Relaxed structures from a DFT study of the gas-phase oxidative addition Ru(Me-amd)2(CO) + H2 → RuH2(Me-amd)2(CO); Me-amd: N,N'-dimethylacetamidinate

They can include metastable forms and fragments. Learned potentials proposed many of the starting structures.

A free molecule (9 C, 18 H, 4 N, 1 O and 1 Ru atoms, singlet), relaxed in ωB97X-D3(BJ):
33
pbc="F F F"
Ru 0.021 0.02 -0.048
C 1.633 2.539 1.379
H 2.244 2.676 2.288
H 2.148 3.046 0.542
H 0.68 3.066 1.543
N 1.369 1.155 1.088
C 2.174 0.132 1.318
C 3.501 0.179 2.025
H 3.662 1.139 2.532
H 4.313 0.031 1.295
H 3.57 -0.631 2.766
N 1.652 -0.972 0.794
C 2.352 -2.224 0.671
H 3.104 -2.21 -0.142
H 1.63 -3.02 0.435
H 2.869 -2.514 1.603
C -2.393 2.234 -0.54
H -2.104 2.729 -1.487
H -2.011 2.858 0.283
H -3.494 2.241 -0.475
N -1.837 0.911 -0.438
C -2.392 -0.216 -0.851
C -3.772 -0.377 -1.426
H -4.28 -1.238 -0.969
H -3.7 -0.57 -2.508
H -4.387 0.519 -1.275
N -1.524 -1.214 -0.716
C -1.714 -2.536 -1.251
H -1.57 -2.573 -2.349
H -2.717 -2.944 -1.029
H -0.976 -3.217 -0.802
C 0.736 0.376 -1.61
O 1.211 0.607 -2.645

A free molecule (9 C, 20 H, 4 N, 1 O and 1 Ru atoms, singlet), relaxed in ωB97X-D3(BJ):
35
pbc="F F F"
Ru -0.679 -1.083 -0.447
C 0.058 0.824 2.153
H 0.977 1.31 1.768
H 0.375 -0.029 2.773
H -0.447 1.547 2.818
N -0.797 0.355 1.099
C -1.658 1.103 0.419
C -2.029 2.515 0.788
H -2.943 2.84 0.277
H -1.215 3.202 0.507
H -2.183 2.602 1.873
N -2.09 0.441 -0.64
C -2.922 0.954 -1.695
H -3.509 0.131 -2.13
H -2.325 1.401 -2.513
H -3.635 1.717 -1.339
C 1.675 -2.911 0.924
H 2.752 -3.103 0.78
H 1.141 -3.852 0.725
H 1.515 -2.658 1.99
N 1.182 -1.886 0.042
C 1.847 -0.794 -0.303
C 3.284 -0.524 0.054
H 3.901 -1.418 -0.118
H 3.363 -0.262 1.121
H 3.696 0.304 -0.536
N 1.044 0.033 -0.957
C 1.326 1.396 -1.311
H 0.66 1.701 -2.133
H 1.151 2.096 -0.47
H 2.364 1.54 -1.657
C -1.555 -2.566 -1.028
O -2.108 -3.512 -1.395
H -1.704 -1.844 0.519
H -0.508 -1.569 -1.959

An intermediate (9 C, 20 H, 4 N, 1 O and 1 Ru atoms, singlet), relaxed in ωB97X-D3(BJ):
35
pbc="F F F"
Ru 0.716 0.173 -1.201
C 2.241 2.559 0.462
H 2.92 2.661 1.326
H 2.779 2.924 -0.427
H 1.382 3.239 0.626
N 1.824 1.2 0.247
C 1.601 0.302 1.195
C 1.859 0.531 2.661
H 1.04 1.127 3.097
H 2.795 1.086 2.814
H 1.92 -0.419 3.207
N 1.072 -0.795 0.672
C 0.471 -1.855 1.438
H 0.274 -2.709 0.772
H -0.498 -1.562 1.889
H 1.122 -2.22 2.253
C -1.147 -2.226 -2.489
H -2.219 -2.456 -2.609
H -0.673 -3.085 -1.978
H -0.707 -2.159 -3.496
N -0.921 -0.996 -1.781
C -1.735 -0.415 -0.919
C -3.094 -0.906 -0.502
H -3.791 -0.063 -0.391
H -3.024 -1.415 0.473
H -3.513 -1.613 -1.229
N -1.148 0.666 -0.415
C -1.576 1.35 0.774
H -1.315 0.802 1.701
H -2.667 1.526 0.786
H -1.084 2.333 0.822
C 0.556 1.357 -2.612
O 0.445 2.123 -3.464
H 2.306 -0.229 -1.659
H 1.789 -0.834 -2.041

An intermediate (9 C, 20 H, 4 N, 1 O and 1 Ru atoms, singlet), relaxed in ωB97X-D3(BJ):
35
pbc="F F F"
Ru -0.322 -0.119 -1.359
C 0.51 2.124 0.976
H 0.865 1.496 1.818
H 0.077 3.044 1.41
H 1.397 2.421 0.396
N -0.408 1.431 0.111
C -1.639 1.089 0.473
C -2.314 1.585 1.723
H -2.155 2.667 1.843
H -3.393 1.387 1.715
H -1.879 1.085 2.603
N -2.146 0.224 -0.39
C -3.408 -0.457 -0.293
H -3.803 -0.645 -1.304
H -3.311 -1.439 0.207
H -4.165 0.129 0.255
C 2.898 0.173 -2.008
H 2.98 1.264 -1.843
H 3.845 -0.288 -1.683
H 2.805 0.012 -3.094
N 1.754 -0.378 -1.335
C 1.737 -1.001 -0.171
C 2.925 -1.288 0.707
H 2.981 -0.54 1.514
H 3.866 -1.256 0.144
H 2.828 -2.279 1.172
N 0.484 -1.302 0.152
C 0.043 -1.673 1.468
H -0.973 -2.091 1.404
H 0.003 -0.811 2.164
H 0.69 -2.442 1.925
C -0.635 -1.562 -2.47
O -0.847 -2.481 -3.13
H -1.074 0.948 -2.452
H -0.214 0.975 -2.648
